Relaxed structures: CdPSe3 on SnS

In the stack, the two sheets are strained by up to about 3% to share a cell.

The stack (Cd8P8S18Se24Sn18), relaxed in r2SCAN+rVV10:
76
Lattice="11.6029 0 0 0 13.0448 0 0 0 23.9494" pbc="T T F"
Sn 1.933 2.369 6.982
Sn 5.802 2.368 6.982
Sn 9.671 2.369 6.979
Sn 1.933 6.733 7.001
Sn 5.802 6.732 6.994
Sn 9.667 6.733 6.994
Sn 1.935 11.075 7.004
Sn 5.802 11.078 7.004
Sn 9.672 11.078 7.003
S 0.001 4.149 7.372
S 3.867 4.147 7.362
S 7.735 4.142 7.365
S 3.869 8.495 7.437
S 7.735 8.499 7.433
S 11.601 8.495 7.445
S 0.005 12.839 7.441
S 3.863 12.84 7.439
S 7.738 12.845 7.429
S 1.931 1.981 9.539
S 5.8 1.975 9.542
S 9.674 1.976 9.536
S 5.801 6.323 9.543
S 9.655 6.325 9.542
S 1.929 6.326 9.552
S 1.938 10.661 9.559
S 5.807 10.679 9.556
S 9.675 10.674 9.554
Sn 3.862 4.533 9.912
Sn 7.724 4.527 9.919
Sn 11.585 4.54 9.919
Sn 0.002 0.206 9.988
Sn 3.868 0.207 9.986
Sn 7.739 0.204 9.975
Sn 0.001 8.897 9.997
Sn 3.883 8.898 9.989
Sn 7.743 8.903 9.985
Se 6.196 1.185 13.404
Se 9.857 1.241 13.408
Se 2.282 1.345 13.398
Se 0.407 4.451 13.446
Se 8.091 4.6 13.438
Se 6.186 7.692 13.409
Se 9.862 7.762 13.394
Se 2.264 7.852 13.398
Se 0.395 10.97 13.395
Se 4.058 11.017 13.393
Se 8.079 11.11 13.391
Se 4.075 4.51 13.469
P 8.043 0.163 14.034
P 2.24 9.951 14.032
P 2.251 3.432 14.068
P 8.046 6.703 14.055
Cd 0.312 0.165 15.114
Cd 6.117 3.423 15.141
Cd 0.313 6.706 15.127
Cd 6.117 9.95 15.108
Cd 4.173 0.165 15.217
Cd 9.975 3.427 15.248
Cd 4.172 6.701 15.24
Cd 9.975 9.947 15.217
P 8.044 0.162 16.29
P 2.247 3.427 16.316
P 8.044 6.698 16.307
P 2.241 9.955 16.289
Se 8.01 2.257 16.936
Se 0.428 2.353 16.929
Se 4.091 2.407 16.941
Se 6.232 5.625 16.937
Se 9.896 5.692 16.936
Se 8.01 8.795 16.938
Se 0.427 8.891 16.927
Se 4.089 8.947 16.925
Se 2.211 12.049 16.926
Se 6.227 12.14 16.919
Se 9.892 12.2 16.924
Se 2.209 5.521 16.951
